Relaxed surfaces of TiNbO4 (P21212)

Miller indices refer to the conventional cell with roughly a = 5.0 Å, b = 4.7 Å, c = 5.6 Å. A slab's termination, or an adsorbate's site, needn't be the most stable one. Unless it was free, the lattice is the bulk crystal's, which may come from another functional.

A (112) slab (10 Nb, 40 O and 10 Ti atoms, net moment 6 μB), relaxed in r2SCAN with the first 21 atoms held:
60
Lattice="6.8902 0 0 -0.5724 8.8615 0 0 0 25.3344" pbc="T T F"
O 1.96 0.16 10.68
O 0.114 2.357 10.706
Nb 1.579 3.449 11.434
Ti -0.286 5.907 11.73
O 6.776 0.295 12.387
O 1.199 6.912 12.401
O 4.761 2.389 12.495
O 2.928 4.596 12.513
Ti 3.159 6.496 12.453
Nb 1.866 0.092 12.75
O 2.129 2.042 12.778
O 0.231 4.276 12.774
O 5.118 6.361 12.85
O 3.273 8.558 12.876
Nb 5.311 0.789 13.604
Ti 3.445 3.246 13.901
Ti 0 3.836 14.623
O 4.931 4.251 14.571
O 3.045 6.496 14.558
O 6.66 1.936 14.683
O 1.03 8.59 14.665
O 1.342 3.581 7.835
O 3.003 1.176 8.146
O 6.289 5.65 8.087
O 5.14 2.903 8.329
Ti 3.265 2.997 8.262
O 3.311 5.071 8.265
O 4.243 7.77 8.308
O 1.687 7.339 8.443
Nb 1.247 5.582 8.501
O 0.202 0.731 8.574
Ti 0.023 2.478 8.639
Nb 4.676 6.215 9.103
Ti 2.8 8.711 9.302
O 2.928 2.975 10.118
O 4.901 0.765 10.223
Ti 6.866 0.165 10.338
O 1.059 5.095 10.29
O 6.111 7.2 10.323
Nb 4.947 2.801 10.513
O 5.324 4.686 10.559
O 3.454 6.781 10.612
O 3.893 1.606 14.927
O 0.076 5.929 14.993
O 5.232 8.29 15.037
O 1.951 3.712 15.064
Nb 4.955 6.347 15.062
Nb 1.463 7.108 15.969
Ti 0.166 0.722 16.221
Ti 3.639 1.199 16.683
O 4.962 5.603 16.767
O 2.827 8.281 16.784
O 1.688 1.589 16.89
Nb 1.705 3.744 17.04
O 0.122 7.939 16.979
O 5.564 1.491 17.11
Nb 5.563 3.706 17.137
O 1.945 5.599 17.087
O 3.592 3.095 17.385
O 0.18 3.752 18.244

A (102) slab (10 Nb, 40 O and 10 Ti atoms, net moment 5.9 μB), relaxed in r2SCAN with the first 20 atoms held:
60
Lattice="4.6654 0 0 0 11.5852 0 0 0 26.2541" pbc="T T F"
O 3.389 2.518 11.509
O 3.609 5.418 11.503
O 3.6 8.287 11.479
O 3.398 11.172 11.499
O 1.267 1.079 12.324
O 1.277 3.948 12.299
O 1.056 6.848 12.293
O 1.065 9.78 12.303
Ti 0 11.36 12.922
Nb 2.333 5.526 12.997
Ti 2.333 2.445 13.332
Nb 0 8.278 13.257
O 3.6 1.14 13.93
O 3.398 4.025 13.951
O 3.389 6.957 13.961
O 3.609 9.856 13.955
O 1.056 11.286 14.745
O 1.065 2.633 14.755
O 1.267 5.518 14.775
O 1.277 8.387 14.751
O 0.525 0.844 7.19
O 1.835 6.641 7.205
O 1.392 3.762 7.414
O 1.092 9.578 7.384
Ti 0.26 2.524 8.113
Nb 2.166 8.208 8.206
Ti 2.303 5.132 8.295
Nb 0.162 10.997 8.347
O 3.417 9.665 8.809
O 3.705 3.909 8.862
O 3.533 6.788 8.974
O 3.575 0.954 9.065
O 1.147 2.339 9.771
O 1.245 5.348 9.761
O 1.242 8.199 9.831
O 1.308 11.092 9.828
Ti 4.626 6.737 10.449
Nb 2.456 1.124 10.585
Nb 0.047 3.917 10.701
Ti 2.399 9.559 10.87
Ti 0.066 4.246 15.384
Nb 2.38 9.887 15.553
Nb 0.123 1.095 15.669
Ti 2.293 7.067 15.805
O 3.64 2.713 16.426
O 3.575 5.605 16.423
O 3.578 8.457 16.493
O 3.479 11.465 16.483
O 1.243 1.265 17.189
O 1.201 7.017 17.28
O 1.084 4.14 17.445
O 1.372 9.896 17.392
Nb 2.495 2.808 17.908
Nb 4.499 5.597 18.048
Ti 4.636 8.672 17.959
Ti 2.592 11.281 18.141
O 3.724 10.043 18.84
O 3.425 4.226 18.87
O 4.168 7.163 19.049
O 2.858 1.375 19.064

A (101) slab (6 Nb, 24 O and 6 Ti atoms, net moment 6 μB), relaxed in r2SCAN:
36
Lattice="4.6654 0 0 0 7.5557 0 0 0 25.7818" pbc="T T F"
O 1.894 0.192 7.245
O 3.505 4.894 7.985
O 0.96 3.067 8.279
Ti 2.457 6.362 8.319
Nb 2.209 1.602 8.546
O 3.549 0.069 9.104
Nb 4.57 4.132 9.396
O 1.014 5.903 9.354
O 3.346 2.732 9.938
O 1.242 1.049 10.201
Ti 0.024 7.216 10.611
O 3.509 5.467 10.771
O 1.158 3.827 11.052
Ti 2.306 2.128 11.596
O 3.603 0.619 11.835
Nb 2.274 4.977 12.174
O 1.001 6.546 12.159
O 3.385 3.371 12.745
O 1.052 1.733 13.036
Nb 4.607 0.127 13.608
O 3.334 6.113 13.622
O 1.27 4.485 13.946
Ti 4.638 2.976 14.185
O 3.491 1.277 14.73
O 1.176 7.193 15.01
Ti 2.357 5.444 15.171
O 3.575 4.056 15.581
O 1.013 2.372 15.844
Nb 2.237 0.972 16.386
O 3.347 6.757 16.428
O 1.216 5.035 16.678
Nb 4.542 3.502 17.236
O 3.292 2.037 17.503
Ti 0.124 6.297 17.462
O 1.172 0.21 17.797
O 4.226 4.912 18.537

A (111) slab (8 Nb, 32 O and 8 Ti atoms, net moment 5.9 μB), relaxed in r2SCAN with the first 20 atoms held:
48
Lattice="6.8902 0 0 3.1589 6.57 0 0 0 26.1285" pbc="T T F"
O 3.045 2.887 10.907
Nb 5.025 2.815 11.316
Ti 6.604 6.173 11.361
O 7.004 2.483 11.566
O 4.931 0.773 11.661
Ti 6.89 0.397 11.848
Nb 8.47 3.755 11.892
O 1.96 0.402 12.267
O 2.928 5.194 12.532
O 7.121 4.978 12.884
O 4.761 3.105 13.244
O 2.129 2.871 13.627
O 6.776 1.093 13.834
Nb 1.866 1.021 14.243
Ti 3.445 4.379 14.288
O 3.845 0.689 14.493
O 4.931 5.549 14.588
Nb 5.311 1.961 14.819
Ti 6.89 5.173 14.775
O 8.85 5.178 15.194
O 1.156 0.084 7.507
O 8.678 6.341 7.814
O 6.413 4.63 7.856
O 3.392 4.134 8.438
O 1.297 2.576 8.511
Nb 8.282 4.679 8.456
Ti 6.794 1.208 8.568
Nb 4.934 5.431 8.7
O 5.257 2.134 9.161
Ti 3.322 2.181 9.152
O 2.987 0.336 9.525
O 0.35 0.117 9.952
O 8.021 4.967 10.271
O 5.332 4.632 10.612
O 6.619 3.421 15.535
O 3.903 3.174 15.872
O 1.595 1.36 16.194
O 5.835 1.162 16.64
Nb 8.703 5.806 17.002
O 6.743 5.92 17.029
Ti 6.966 2.751 17.456
Nb 2.034 0.457 17.736
Ti 3.719 3.432 17.669
O 8.563 3.918 17.717
O 3.735 5.499 17.708
O 5.512 3.473 18.206
O 3.32 1.743 18.352
O 7.585 1.49 18.652
